Relaxed structures from a DFT study of Bi on N's site at the inversion domain boundary of the type IDB* on (10-10) in AlN (P63mc)

They can include metastable forms and reference structures, such as a clean host or a free molecule. Learned potentials proposed many of the starting structures, and made any amorphous part.

A guest at one site (Al168BiN167), relaxed in r2SCAN:
336
Lattice="9.3213 0 0 0 9.9579 0 0 0 37.7299" pbc="T T T"
N 3.155 3.041 0.706
N 9.273 3.041 0.706
N 6.214 3.038 0.845
Al 0.019 4.96 0.839
Al 3.087 4.96 0.839
N 3.161 8.037 0.807
N 6.214 8.022 0.84
N 9.266 8.038 0.807
Al 3.161 9.903 0.799
Al 6.214 9.932 0.844
Al 9.266 9.903 0.799
Al 6.214 4.931 0.857
Al 1.553 2.283 1.315
N 1.553 0.421 1.653
N 1.553 5.72 1.652
Al 4.671 7.416 1.744
Al 7.757 7.417 1.744
Al 1.553 7.585 1.652
N 4.662 0.57 1.755
N 7.765 0.57 1.755
Al 4.647 2.474 1.757
Al 7.781 2.474 1.757
N 4.651 5.513 1.762
N 7.776 5.513 1.762
Bi 1.553 3.208 3.525
N 4.705 8.04 3.527
N 7.723 8.04 3.527
Al 4.707 9.907 3.54
Al 7.721 9.907 3.54
Al 1.553 0.061 3.557
N 4.733 3.046 3.582
N 7.695 3.046 3.582
Al 4.641 4.963 3.583
Al 7.786 4.963 3.583
Al 1.553 5.658 3.557
N 1.553 7.992 3.553
N 3.177 0.419 4.524
N 9.251 0.419 4.524
N 6.214 0.57 4.489
Al 6.214 2.469 4.487
N 6.214 5.53 4.475
N 3.184 5.724 4.52
N 9.244 5.724 4.519
Al 6.214 7.415 4.46
Al 3.182 7.587 4.51
Al 9.246 7.587 4.51
Al 3.425 2.282 4.684
Al 9.003 2.282 4.684
N 6.214 3.052 6.302
Al 3.121 4.962 6.26
Al 6.214 4.95 6.281
Al 9.307 4.962 6.26
N 3.11 8.043 6.336
N 6.214 8.031 6.263
N 9.318 8.043 6.335
Al 6.214 9.921 6.292
N 3.184 3.056 6.381
N 9.244 3.056 6.381
Al 3.117 9.9 6.356
Al 9.311 9.9 6.356
Al 1.553 2.492 7.148
N 1.553 5.5 7.141
N 1.553 0.57 7.157
N 4.676 0.554 7.184
N 7.751 0.554 7.184
Al 4.703 2.48 7.245
Al 7.725 2.48 7.245
N 4.669 5.526 7.162
N 7.758 5.526 7.162
Al 1.553 7.418 7.158
Al 4.672 7.434 7.161
Al 7.755 7.434 7.161
Al 1.553 0.654 9.041
N 1.553 2.567 9.041
Al 1.553 5.595 9.029
Al 4.663 5.614 9.04
Al 7.765 5.614 9.04
N 1.553 7.516 9.034
N 4.665 7.535 9.04
N 7.763 7.535 9.04
Al 4.667 0.624 9.067
Al 7.761 0.624 9.067
N 4.676 2.542 9.099
N 7.751 2.542 9.099
N 0.007 0.045 9.907
N 3.1 0.045 9.907
N 6.214 0.037 9.93
Al 0.001 3.139 9.912
Al 3.106 3.139 9.912
N 3.109 5.026 9.905
N 6.214 5.029 9.916
N 9.319 5.026 9.905
Al 0.003 8.111 9.894
Al 3.103 8.111 9.894
Al 6.214 8.11 9.91
Al 6.214 3.143 9.951
Al 0.002 0.646 11.704
Al 3.104 0.646 11.704
Al 6.214 0.647 11.717
N 0.002 2.543 11.707
N 3.104 2.543 11.707
N 6.214 2.542 11.732
Al 0 5.627 11.699
Al 3.106 5.627 11.699
Al 6.214 5.628 11.709
N 0 7.523 11.695
N 3.107 7.523 11.694
N 6.214 7.521 11.706
N 1.553 0.053 12.591
N 4.657 0.053 12.594
N 7.771 0.053 12.594
Al 1.553 3.134 12.595
Al 4.655 3.134 12.602
Al 7.773 3.134 12.602
N 1.553 5.034 12.588
N 4.658 5.033 12.591
N 7.77 5.033 12.591
Al 1.553 8.111 12.587
Al 4.658 8.112 12.59
Al 7.77 8.111 12.59
Al 1.553 0.646 14.382
Al 4.658 0.646 14.384
Al 7.769 0.646 14.384
N 1.553 2.544 14.386
N 4.658 2.544 14.39
N 7.77 2.544 14.39
Al 1.553 5.625 14.379
Al 4.659 5.625 14.382
Al 7.769 5.625 14.382
N 1.553 7.523 14.379
N 4.659 7.523 14.382
N 7.768 7.523 14.382
N 0.001 0.054 15.274
N 3.106 0.054 15.274
N 6.214 0.055 15.272
Al 0.001 3.136 15.278
Al 3.105 3.136 15.278
Al 6.214 3.135 15.276
N 0.001 5.034 15.272
N 3.106 5.034 15.272
N 6.214 5.034 15.271
Al 0.001 8.114 15.273
Al 3.106 8.114 15.273
Al 6.214 8.114 15.272
Al 0 0.646 17.063
Al 3.106 0.646 17.063
Al 6.214 0.647 17.062
N 0 2.545 17.066
N 3.106 2.545 17.066
N 6.214 2.545 17.065
Al 0 5.626 17.062
Al 3.106 5.626 17.062
Al 6.214 5.626 17.061
N 0 7.524 17.063
N 3.106 7.524 17.063
N 6.214 7.524 17.062
N 1.553 0.056 17.954
N 4.66 0.056 17.953
N 7.767 0.056 17.953
Al 1.553 3.137 17.957
Al 4.66 3.137 17.955
Al 7.767 3.137 17.955
N 1.553 5.035 17.954
N 4.66 5.035 17.953
N 7.767 5.035 17.953
Al 1.553 8.115 17.954
Al 4.66 8.115 17.953
Al 7.767 8.115 17.953
Al 1.553 0.647 19.744
Al 4.66 0.647 19.743
Al 7.767 0.647 19.743
N 1.553 2.546 19.746
N 4.66 2.546 19.745
N 7.767 2.546 19.745
Al 1.553 5.627 19.743
Al 4.66 5.627 19.742
Al 7.767 5.627 19.742
N 1.553 7.525 19.744
N 4.66 7.525 19.743
N 7.767 7.525 19.743
N 0 0.057 20.634
N 3.107 0.057 20.634
N 6.214 0.057 20.634
Al 0 3.138 20.634
Al 3.107 3.138 20.634
Al 6.214 3.138 20.634
N 0 5.036 20.633
N 3.107 5.036 20.633
N 6.214 5.036 20.633
Al 0 8.117 20.634
Al 3.107 8.117 20.634
Al 6.214 8.117 20.634
Al 0 0.647 22.425
Al 3.107 0.647 22.425
Al 6.214 0.647 22.425
N 0 2.547 22.424
N 3.107 2.547 22.424
N 6.214 2.547 22.424
Al 0 5.627 22.424
Al 3.107 5.627 22.424
Al 6.214 5.627 22.424
N 0 7.526 22.424
N 3.107 7.526 22.424
N 6.214 7.526 22.424
N 1.553 0.058 23.314
N 4.66 0.058 23.314
N 7.767 0.058 23.314
Al 1.553 3.142 23.309
Al 4.66 3.141 23.309
Al 7.767 3.142 23.309
N 1.553 5.037 23.314
N 4.66 5.037 23.314
N 7.767 5.037 23.314
Al 1.553 8.12 23.31
Al 4.66 8.12 23.31
Al 7.767 8.12 23.31
Al 1.553 0.653 25.11
Al 4.66 0.653 25.11
Al 7.768 0.653 25.11
N 1.553 2.541 25.101
N 4.66 2.541 25.101
N 7.768 2.541 25.101
Al 1.553 5.632 25.11
Al 4.66 5.632 25.11
Al 7.768 5.632 25.11
N 1.553 7.52 25.102
N 4.66 7.52 25.102
N 7.767 7.52 25.102
N 0 0.068 25.968
N 3.107 0.068 25.968
N 6.214 0.068 25.968
Al 0 3.129 25.962
Al 3.106 3.129 25.962
Al 6.214 3.129 25.962
N 0 5.048 25.968
N 3.107 5.048 25.968
N 6.214 5.048 25.968
Al 0 8.107 25.964
Al 3.107 8.107 25.964
Al 6.214 8.107 25.965
N 0.001 3.031 27.838
N 3.106 3.031 27.838
N 6.214 3.031 27.838
Al 0 4.95 27.845
Al 3.106 4.95 27.845
Al 6.214 4.95 27.844
N 0 8.01 27.841
N 3.106 8.01 27.841
N 6.214 8.01 27.842
Al 0 9.928 27.845
Al 3.106 9.928 27.845
Al 6.214 9.929 27.844
N 1.553 0.558 28.708
N 4.66 0.558 28.706
N 7.768 0.558 28.706
Al 1.553 2.447 28.697
Al 4.659 2.446 28.693
Al 7.768 2.446 28.693
N 1.553 5.537 28.709
N 4.66 5.537 28.707
N 7.768 5.537 28.707
Al 1.553 7.425 28.701
Al 4.66 7.425 28.699
Al 7.768 7.425 28.699
N 1.553 3.041 30.493
N 4.658 3.041 30.487
N 7.769 3.041 30.487
Al 1.553 4.937 30.502
Al 4.66 4.937 30.499
Al 7.768 4.937 30.499
N 1.553 8.019 30.499
N 4.659 8.019 30.496
N 7.769 8.019 30.496
Al 1.553 9.915 30.501
Al 4.659 9.915 30.498
Al 7.768 9.915 30.498
N -0.001 0.552 31.386
N 3.107 0.552 31.386
N 6.214 0.551 31.38
Al 3.108 2.452 31.379
Al 6.214 2.451 31.368
Al 9.32 2.452 31.379
N 3.107 5.531 31.389
N 6.214 5.532 31.383
N 9.32 5.531 31.389
Al 0 7.431 31.39
Al 3.107 7.431 31.39
Al 6.214 7.431 31.384
N 6.214 3.045 33.149
N 3.11 3.042 33.169
N 9.318 3.042 33.169
Al 3.109 4.942 33.182
Al 6.214 4.943 33.174
Al 9.319 4.942 33.182
N -0.001 8.02 33.183
N 3.107 8.02 33.183
N 6.214 8.021 33.174
Al 3.108 9.918 33.178
Al 6.214 9.916 33.17
Al 9.32 9.918 33.178
Al 4.674 2.453 34.045
Al 7.754 2.453 34.045
N 1.553 0.551 34.068
N 4.665 0.552 34.065
N 7.762 0.552 34.065
Al 1.553 2.45 34.05
N 1.553 5.533 34.072
N 4.664 5.534 34.072
N 7.764 5.534 34.072
Al 1.553 7.431 34.078
Al 4.664 7.43 34.071
Al 7.764 7.43 34.071
N 1.553 3.04 35.837
N 4.694 3.05 35.822
N 7.734 3.05 35.822
Al 1.553 4.945 35.866
Al 4.669 4.946 35.867
Al 7.759 4.946 35.867
N 1.553 8.021 35.875
N 4.669 8.02 35.862
N 7.759 8.02 35.862
Al 1.553 9.919 35.862
Al 4.671 9.917 35.856
Al 7.756 9.917 35.856
N 3.117 0.559 36.741
N 9.311 0.559 36.741
Al 3.149 2.46 36.672
Al 9.278 2.46 36.672
N 6.214 0.554 36.774
Al 6.214 2.459 36.771
N 3.112 5.531 36.757
N 6.214 5.531 36.786
N 9.315 5.531 36.757
Al 3.118 7.424 36.755
Al 6.214 7.431 36.775
Al 9.31 7.424 36.755

A guest at one site (Al168BiN167), relaxed in r2SCAN:
336
Lattice="9.3213 0 0 0 9.9579 0 0 0 37.7299" pbc="T T T"
Bi 0 3.204 0.829
N 3.151 8.034 0.835
N 6.17 8.034 0.835
Al 3.153 9.901 0.846
Al 6.168 9.901 0.846
Al 0 0.055 0.862
N 3.181 3.041 0.888
N 6.14 3.041 0.888
Al 3.088 4.956 0.89
Al 6.232 4.956 0.89
Al 0 5.654 0.863
N 0 7.985 0.861
N 1.623 0.417 1.83
N 7.698 0.417 1.83
N 4.66 0.563 1.796
Al 4.66 2.465 1.799
N 4.66 5.524 1.786
N 1.631 5.716 1.829
N 7.69 5.716 1.829
Al 4.66 7.411 1.773
Al 1.629 7.581 1.823
Al 7.692 7.581 1.823
Al 1.872 2.283 1.991
Al 7.449 2.283 1.991
N 4.66 3.036 3.613
Al 4.66 4.947 3.589
Al 1.567 4.96 3.566
Al 7.754 4.96 3.566
N 1.557 8.033 3.643
N 4.66 8.017 3.575
N 7.763 8.033 3.643
Al 4.66 9.917 3.593
N 1.629 3.038 3.69
N 7.692 3.038 3.69
Al 1.563 9.899 3.654
Al 7.758 9.899 3.654
N 0 0.565 4.496
N 3.123 0.554 4.516
N 6.197 0.554 4.516
Al 0 2.464 4.482
N 0 5.511 4.473
N 3.115 5.529 4.5
N 6.206 5.529 4.5
Al 0 7.409 4.494
Al 3.118 7.418 4.496
Al 6.203 7.418 4.496
Al 3.148 2.451 4.575
Al 6.173 2.451 4.575
N 0 3.046 6.291
N 3.123 3.055 6.343
N 6.197 3.055 6.343
Al 0 4.932 6.282
Al 3.11 4.943 6.3
Al 6.211 4.943 6.3
N 0 8.026 6.285
N 3.112 8.025 6.29
N 6.208 8.025 6.29
Al 0 9.919 6.299
Al 3.114 9.911 6.313
Al 6.207 9.911 6.313
Al 1.553 7.439 7.15
Al 7.768 7.439 7.15
N 1.554 0.541 7.159
N 4.66 0.54 7.179
N 7.767 0.541 7.159
Al 1.55 2.464 7.163
Al 4.66 2.462 7.206
Al 7.771 2.464 7.163
N 1.549 5.521 7.15
N 4.66 5.527 7.164
N 7.771 5.521 7.15
Al 4.66 7.439 7.162
Al 1.553 0.636 9.039
Al 7.768 0.636 9.039
N 1.552 2.554 9.04
N 7.769 2.554 9.04
Al 1.552 5.615 9.03
Al 4.66 5.618 9.04
Al 7.769 5.615 9.03
N 1.553 7.535 9.028
N 4.66 7.538 9.038
N 7.767 7.535 9.028
Al 4.66 0.629 9.056
N 4.66 2.547 9.068
N 0 0.048 9.901
N 3.102 0.046 9.907
N 6.218 0.046 9.907
Al 0 3.14 9.897
Al 3.103 3.14 9.903
Al 6.218 3.14 9.903
N 0 5.029 9.898
N 3.105 5.029 9.899
N 6.216 5.029 9.899
Al 0 8.118 9.889
Al 3.104 8.117 9.894
Al 6.216 8.117 9.894
Al 0 0.65 11.694
Al 3.105 0.65 11.698
Al 6.216 0.65 11.698
N 0 2.546 11.692
N 3.104 2.546 11.697
N 6.217 2.546 11.697
Al 0 5.629 11.691
Al 3.106 5.629 11.693
Al 6.215 5.629 11.693
N 0 7.525 11.687
N 3.106 7.524 11.69
N 6.215 7.524 11.69
N 1.552 0.056 12.582
N 4.66 0.056 12.58
N 7.769 0.056 12.582
Al 1.552 3.136 12.583
Al 4.66 3.135 12.582
Al 7.769 3.136 12.583
N 1.552 5.036 12.579
N 4.66 5.035 12.578
N 7.768 5.036 12.579
Al 1.552 8.114 12.579
Al 4.66 8.114 12.578
Al 7.768 8.114 12.579
Al 1.553 0.648 14.372
Al 4.66 0.648 14.371
Al 7.768 0.648 14.372
N 1.553 2.546 14.373
N 4.66 2.546 14.373
N 7.768 2.546 14.373
Al 1.553 5.627 14.37
Al 4.66 5.627 14.369
Al 7.768 5.627 14.37
N 1.553 7.525 14.37
N 4.66 7.525 14.37
N 7.768 7.525 14.37
N 0 0.056 15.262
N 3.107 0.057 15.261
N 6.214 0.057 15.261
Al 0 3.137 15.264
Al 3.107 3.137 15.262
Al 6.214 3.137 15.262
N 0 5.036 15.261
N 3.107 5.036 15.26
N 6.214 5.036 15.26
Al 0 8.116 15.262
Al 3.107 8.116 15.261
Al 6.214 8.116 15.261
Al 3.107 5.627 17.05
Al 6.214 5.627 17.05
Al 0 0.648 17.051
Al 3.107 0.648 17.05
Al 6.214 0.648 17.05
N 0 2.546 17.053
N 3.107 2.547 17.052
N 6.214 2.547 17.052
Al 0 5.627 17.05
N 0 7.525 17.051
N 3.107 7.525 17.051
N 6.214 7.525 17.051
N 1.553 0.057 17.941
N 4.66 0.057 17.941
N 7.767 0.057 17.941
Al 1.553 3.138 17.942
Al 4.66 3.138 17.942
Al 7.767 3.138 17.942
N 1.553 5.036 17.941
N 4.66 5.036 17.941
N 7.767 5.036 17.941
Al 1.553 8.117 17.942
Al 4.66 8.117 17.942
Al 7.767 8.117 17.942
Al 1.553 0.648 19.731
Al 4.66 0.648 19.731
Al 7.767 0.648 19.731
N 1.553 2.547 19.732
N 4.66 2.547 19.732
N 7.767 2.547 19.732
Al 1.553 5.627 19.73
Al 4.66 5.627 19.73
Al 7.767 5.627 19.73
N 1.553 7.526 19.732
N 4.66 7.526 19.732
N 7.767 7.526 19.732
N 0 0.058 20.621
N 3.107 0.058 20.621
N 6.214 0.058 20.621
Al 0 3.139 20.621
Al 3.107 3.139 20.621
Al 6.214 3.139 20.621
N 0 5.037 20.621
N 3.107 5.037 20.621
N 6.214 5.037 20.621
Al 0 8.117 20.622
Al 3.107 8.117 20.622
Al 6.214 8.117 20.622
Al 0 0.648 22.412
Al 3.107 0.648 22.413
Al 6.214 0.648 22.413
N 0 2.547 22.411
N 3.107 2.547 22.411
N 6.214 2.547 22.411
Al 0 5.627 22.412
Al 3.107 5.627 22.412
Al 6.214 5.627 22.412
N 0 7.526 22.412
N 3.107 7.526 22.412
N 6.214 7.526 22.412
N 1.553 0.058 23.302
N 4.66 0.058 23.302
N 7.768 0.058 23.302
Al 1.553 3.142 23.296
Al 4.66 3.142 23.296
Al 7.768 3.142 23.296
N 1.553 5.037 23.301
N 4.66 5.037 23.301
N 7.768 5.037 23.301
Al 1.553 8.121 23.298
Al 4.66 8.121 23.298
Al 7.768 8.121 23.298
Al 1.553 0.652 25.098
Al 4.66 0.652 25.098
Al 7.768 0.652 25.098
N 1.552 2.541 25.087
N 4.66 2.541 25.087
N 7.769 2.541 25.087
Al 1.553 5.632 25.098
Al 4.66 5.632 25.098
Al 7.768 5.632 25.098
N 1.553 7.52 25.09
N 4.66 7.52 25.09
N 7.768 7.52 25.09
Al 3.106 3.129 25.947
Al 6.215 3.129 25.947
N 0 0.068 25.958
N 3.106 0.067 25.956
N 6.214 0.067 25.956
Al 0 3.129 25.951
N 0 5.048 25.958
N 3.107 5.048 25.955
N 6.214 5.048 25.955
Al 0 8.106 25.954
Al 3.106 8.106 25.952
Al 6.215 8.106 25.952
N 0 3.029 27.826
N 3.105 3.029 27.82
N 6.216 3.029 27.82
Al 0 4.949 27.835
Al 3.106 4.949 27.832
Al 6.215 4.949 27.832
N 0 8.008 27.832
N 3.105 8.008 27.829
N 6.215 8.008 27.829
Al 0 9.927 27.835
Al 3.106 9.926 27.832
Al 6.215 9.926 27.832
N 1.554 0.556 28.697
N 4.66 0.556 28.691
N 7.767 0.556 28.697
Al 1.554 2.445 28.681
Al 4.66 2.444 28.67
Al 7.767 2.445 28.681
N 1.554 5.535 28.699
N 4.66 5.536 28.693
N 7.767 5.535 28.699
Al 1.553 7.423 28.692
Al 4.66 7.423 28.685
Al 7.768 7.423 28.692
N 1.557 3.038 30.477
N 4.66 3.042 30.456
N 7.764 3.038 30.477
Al 1.555 4.936 30.493
Al 4.66 4.937 30.486
Al 7.766 4.936 30.493
N 1.554 8.017 30.49
N 4.66 8.017 30.481
N 7.767 8.017 30.49
Al 1.555 9.912 30.49
Al 4.66 9.91 30.482
Al 7.766 9.912 30.49
N 0 0.547 31.376
N 3.112 0.549 31.373
N 6.209 0.549 31.373
Al 0 2.448 31.356
Al 3.121 2.45 31.351
Al 6.2 2.45 31.351
N 0 5.529 31.38
N 3.111 5.53 31.379
N 6.21 5.53 31.379
Al 0 7.429 31.384
Al 3.111 7.428 31.377
Al 6.21 7.428 31.377
N 0 3.036 33.144
N 3.141 3.046 33.128
N 6.18 3.046 33.128
Al 0 4.941 33.174
Al 3.116 4.942 33.175
Al 6.205 4.942 33.175
N 0 8.017 33.183
N 3.116 8.016 33.169
N 6.205 8.016 33.169
Al 0 9.915 33.17
Al 3.118 9.913 33.164
Al 6.203 9.913 33.164
N 1.563 0.555 34.048
N 7.757 0.555 34.049
Al 1.596 2.456 33.979
Al 7.725 2.456 33.979
N 4.66 0.549 34.081
Al 4.66 2.455 34.078
N 1.559 5.527 34.064
N 4.66 5.527 34.094
N 7.762 5.527 34.064
Al 1.564 7.42 34.062
Al 4.66 7.427 34.083
Al 7.756 7.42 34.062
N 1.602 3.036 35.742
N 7.718 3.036 35.742
N 1.608 8.033 35.844
N 7.713 8.033 35.844
Al 1.608 9.898 35.835
Al 7.713 9.898 35.835
N 4.66 3.033 35.882
Al 4.66 4.926 35.895
Al 1.534 4.955 35.876
Al 7.787 4.955 35.876
N 4.66 8.017 35.878
Al 4.66 9.927 35.881
Al 0 2.279 36.35
N 0 0.416 36.689
N 0 5.715 36.689
Al 0 7.58 36.69
N 3.109 0.565 36.792
N 6.212 0.565 36.792
Al 3.094 2.469 36.794
Al 6.227 2.469 36.794
N 3.098 5.508 36.801
N 6.223 5.508 36.801
Al 3.118 7.412 36.783
Al 6.203 7.412 36.783

A guest at one site (Al168BiN167), relaxed in r2SCAN:
336
Lattice="9.3213 0 0 0 9.9579 0 0 0 37.7299" pbc="T T T"
N 0 3.047 0.854
N 3.107 3.047 0.855
N 6.214 3.047 0.855
Al 0 4.945 0.854
Al 3.107 4.945 0.854
Al 6.214 4.945 0.854
N 0 8.026 0.855
N 3.107 8.026 0.856
N 6.214 8.026 0.856
Al 0 9.924 0.854
Al 3.107 9.924 0.854
Al 6.214 9.924 0.854
N 1.553 0.557 1.744
N 4.661 0.557 1.744
N 7.768 0.557 1.744
Al 1.553 2.455 1.744
Al 4.661 2.455 1.744
Al 7.768 2.455 1.744
N 1.553 5.536 1.745
N 4.661 5.536 1.745
N 7.768 5.536 1.745
Al 1.553 7.434 1.746
Al 4.661 7.434 1.746
Al 7.768 7.434 1.746
N 1.552 3.047 3.533
N 4.661 3.046 3.533
N 7.769 3.047 3.533
Al 1.553 4.946 3.536
Al 4.661 4.946 3.536
Al 7.768 4.946 3.536
N 1.553 8.025 3.536
N 4.661 8.025 3.536
N 7.768 8.025 3.536
Al 1.553 9.925 3.536
Al 4.661 9.925 3.536
Al 7.768 9.925 3.536
N 0 0.556 4.427
N 3.106 0.556 4.424
N 6.215 0.556 4.424
Al 0 2.453 4.42
Al 3.106 2.452 4.416
Al 6.215 2.452 4.416
N 0 5.535 4.427
N 3.107 5.536 4.425
N 6.215 5.536 4.425
Al 0 7.431 4.423
Al 3.106 7.431 4.421
Al 6.215 7.431 4.421
N 0 3.053 6.212
N 3.105 3.054 6.206
N 6.216 3.054 6.206
Al 0 4.943 6.225
Al 3.106 4.943 6.222
Al 6.215 4.943 6.222
N 0 8.032 6.216
N 3.105 8.032 6.213
N 6.216 8.032 6.213
Al 0 9.92 6.224
Al 3.106 9.919 6.22
Al 6.216 9.919 6.22
N 1.554 0.546 7.083
N 4.661 0.543 7.075
N 7.767 0.546 7.083
Al 1.554 2.464 7.071
Al 4.661 2.461 7.059
Al 7.767 2.464 7.071
N 1.554 5.527 7.084
N 4.661 5.528 7.077
N 7.767 5.527 7.084
Al 1.553 7.447 7.08
Al 4.661 7.448 7.074
Al 7.768 7.447 7.08
N 1.557 2.569 8.946
N 4.661 2.567 8.924
N 7.764 2.569 8.946
N 4.661 7.547 8.95
Al 1.555 0.647 8.962
Al 4.661 0.647 8.953
Al 7.766 0.647 8.962
Al 1.555 5.628 8.961
Al 4.661 5.631 8.952
Al 7.766 5.628 8.961
N 1.554 7.546 8.959
N 7.768 7.546 8.959
N 0 0.061 9.825
N 3.111 0.06 9.825
N 6.21 0.06 9.825
Al 0 3.154 9.794
Al 3.12 3.152 9.789
Al 6.201 3.152 9.789
N 0 5.042 9.823
N 3.112 5.041 9.82
N 6.209 5.041 9.82
Al 0 8.13 9.821
Al 3.111 8.131 9.815
Al 6.211 8.131 9.815
Al 0 0.659 11.622
Al 3.116 0.658 11.623
Al 6.205 0.658 11.623
N 0 2.561 11.587
N 3.141 2.552 11.571
N 6.18 2.552 11.571
Al 0 5.643 11.619
Al 3.118 5.645 11.612
Al 6.203 5.645 11.613
N 0 7.538 11.626
N 3.116 7.539 11.612
N 6.205 7.539 11.612
Al 1.596 3.14 12.42
Al 7.725 3.14 12.42
N 1.559 0.07 12.507
N 4.661 0.07 12.537
N 7.762 0.07 12.507
Al 4.661 3.141 12.52
N 1.564 5.042 12.492
N 4.661 5.048 12.525
N 7.758 5.042 12.492
Al 1.565 8.134 12.504
Al 4.661 8.127 12.525
Al 7.756 8.134 12.504
N 1.603 2.561 14.184
N 7.718 2.561 14.184
Al 1.534 0.642 14.32
Al 7.787 0.642 14.32
Al 4.661 0.672 14.338
N 4.661 2.564 14.324
Al 4.66 5.629 14.325
Al 1.608 5.657 14.279
Al 7.713 5.657 14.279
N 1.608 7.522 14.287
N 4.661 7.538 14.321
N 7.713 7.522 14.287
Al 0 3.318 14.792
N 0 5.181 15.132
Al 0 7.975 15.133
N 0 9.84 15.132
N 3.098 0.089 15.244
N 6.223 0.089 15.244
Al 3.094 3.128 15.236
Al 6.227 3.128 15.236
N 3.109 5.033 15.236
N 6.212 5.033 15.236
Al 3.118 8.143 15.226
Al 6.203 8.143 15.226
Bi 0 2.394 17.001
Al 0 5.542 17.035
Al 3.153 5.655 17.019
Al 6.168 5.655 17.019
N 3.151 7.521 17.009
N 6.17 7.521 17.009
N 0 7.57 17.034
Al 0 9.902 17.036
Al 3.089 0.641 17.063
Al 6.232 0.641 17.063
N 3.181 2.556 17.061
N 6.14 2.556 17.061
Al 4.66 8.143 17.947
N 4.66 0.073 17.96
Al 4.661 3.132 17.972
N 4.661 5.034 17.968
N 1.623 5.18 18.003
N 7.698 5.18 18.003
Al 1.629 7.975 17.997
Al 7.692 7.975 17.997
N 1.631 9.839 18.002
N 7.69 9.839 18.002
Al 1.872 3.314 18.165
Al 7.449 3.314 18.165
Al 1.567 0.638 19.738
Al 7.754 0.638 19.738
N 4.66 7.538 19.749
Al 4.66 0.651 19.761
N 4.66 2.561 19.785
Al 4.66 5.639 19.764
Al 1.563 5.657 19.826
Al 7.758 5.657 19.826
N 1.557 7.522 19.816
N 7.764 7.522 19.816
N 1.629 2.558 19.862
N 7.692 2.558 19.862
N 0 0.085 20.647
N 3.115 0.068 20.674
N 6.206 0.068 20.674
Al 0 3.131 20.66
N 0 5.032 20.669
N 3.123 5.043 20.688
N 6.198 5.043 20.688
Al 0 8.143 20.672
Al 3.118 8.134 20.674
Al 6.203 8.135 20.674
Al 3.148 3.143 20.751
Al 6.173 3.143 20.751
Al 0 0.661 22.451
Al 3.111 0.651 22.469
Al 6.21 0.651 22.469
N 0 2.558 22.467
N 3.124 2.55 22.518
N 6.197 2.55 22.518
Al 0 5.632 22.467
Al 3.114 5.64 22.479
Al 6.207 5.64 22.479
N 0 7.536 22.461
N 3.113 7.537 22.467
N 6.208 7.537 22.467
Al 1.553 8.129 23.35
Al 7.768 8.129 23.35
N 1.55 0.067 23.351
N 4.66 0.063 23.367
N 7.771 0.067 23.351
Al 1.55 3.148 23.362
Al 7.771 3.148 23.362
Al 4.66 3.151 23.404
N 1.554 5.046 23.358
N 4.66 5.047 23.376
N 7.767 5.046 23.358
Al 4.66 8.13 23.362
N 1.554 7.528 25.144
N 7.767 7.528 25.144
Al 1.552 0.659 25.152
Al 4.66 0.658 25.163
Al 7.769 0.659 25.152
N 1.551 2.548 25.154
N 4.66 2.545 25.181
N 7.77 2.548 25.154
Al 1.553 5.639 25.157
Al 4.66 5.642 25.17
Al 7.768 5.639 25.157
N 4.66 7.528 25.153
N 0 0.074 26.012
N 3.103 0.075 26.015
N 6.217 0.075 26.015
Al 0 3.135 26.016
Al 3.102 3.134 26.024
Al 6.219 3.134 26.024
N 0 5.055 26.016
N 3.104 5.055 26.021
N 6.217 5.055 26.021
Al 0 8.114 26.008
Al 3.105 8.115 26.012
Al 6.216 8.115 26.012
N 0 3.04 27.892
N 3.105 3.04 27.897
N 6.216 3.04 27.897
Al 0 4.959 27.894
Al 3.106 4.959 27.897
Al 6.215 4.959 27.897
N 0 8.016 27.886
N 3.106 8.017 27.888
N 6.215 8.017 27.888
Al 0 9.936 27.89
Al 3.106 9.936 27.892
Al 6.215 9.936 27.892
Al 4.661 2.454 28.75
Al 1.553 7.433 28.747
Al 4.661 7.434 28.747
Al 7.768 7.433 28.747
N 1.552 0.565 28.755
N 4.661 0.565 28.754
N 7.769 0.565 28.755
Al 1.552 2.454 28.751
Al 7.769 2.454 28.751
N 1.552 5.546 28.758
N 4.661 5.545 28.757
N 7.769 5.546 28.758
N 1.553 3.047 30.546
N 4.661 3.047 30.546
N 7.768 3.047 30.546
Al 1.553 4.943 30.549
Al 4.661 4.943 30.549
Al 7.768 4.943 30.549
N 1.553 8.027 30.543
N 4.661 8.027 30.543
N 7.768 8.027 30.543
Al 1.553 9.922 30.547
Al 4.661 9.922 30.547
Al 7.768 9.922 30.547
N 0 0.558 31.434
N 3.107 0.558 31.433
N 6.214 0.558 31.433
Al 0 2.458 31.435
Al 3.107 2.458 31.434
Al 6.214 2.458 31.434
N 0 5.537 31.435
N 3.107 5.537 31.434
N 6.214 5.537 31.434
Al 0 7.437 31.433
Al 3.107 7.437 31.433
Al 6.214 7.437 31.433
N 0 3.047 33.226
N 3.107 3.047 33.225
N 6.214 3.047 33.225
Al 0 4.946 33.225
Al 3.107 4.946 33.224
Al 6.214 4.946 33.224
N 0 8.026 33.224
N 3.107 8.026 33.224
N 6.214 8.026 33.224
Al 0 9.924 33.224
Al 3.107 9.924 33.223
Al 6.214 9.924 33.223
N 1.554 0.558 34.114
N 4.661 0.558 34.114
N 7.768 0.558 34.114
Al 1.554 2.456 34.115
Al 4.661 2.456 34.115
Al 7.768 2.456 34.115
N 1.554 5.537 34.114
N 4.661 5.537 34.114
N 7.768 5.537 34.114
Al 1.554 7.435 34.115
Al 4.661 7.435 34.115
Al 7.768 7.435 34.115
N 1.554 3.047 35.905
N 4.661 3.047 35.905
N 7.768 3.047 35.905
Al 1.554 4.945 35.904
Al 4.661 4.945 35.904
Al 7.768 4.945 35.904
N 1.554 8.026 35.905
N 4.661 8.026 35.905
N 7.768 8.026 35.905
Al 1.554 9.924 35.903
Al 4.661 9.924 35.903
Al 7.768 9.924 35.903
N 0 0.557 36.794
N 3.107 0.557 36.794
N 6.214 0.557 36.794
Al 0 2.456 36.795
Al 3.107 2.456 36.795
Al 6.214 2.456 36.795
N 0 5.536 36.794
N 3.107 5.536 36.794
N 6.214 5.536 36.794
Al 0 7.435 36.795
Al 3.107 7.435 36.796
Al 6.214 7.435 36.796
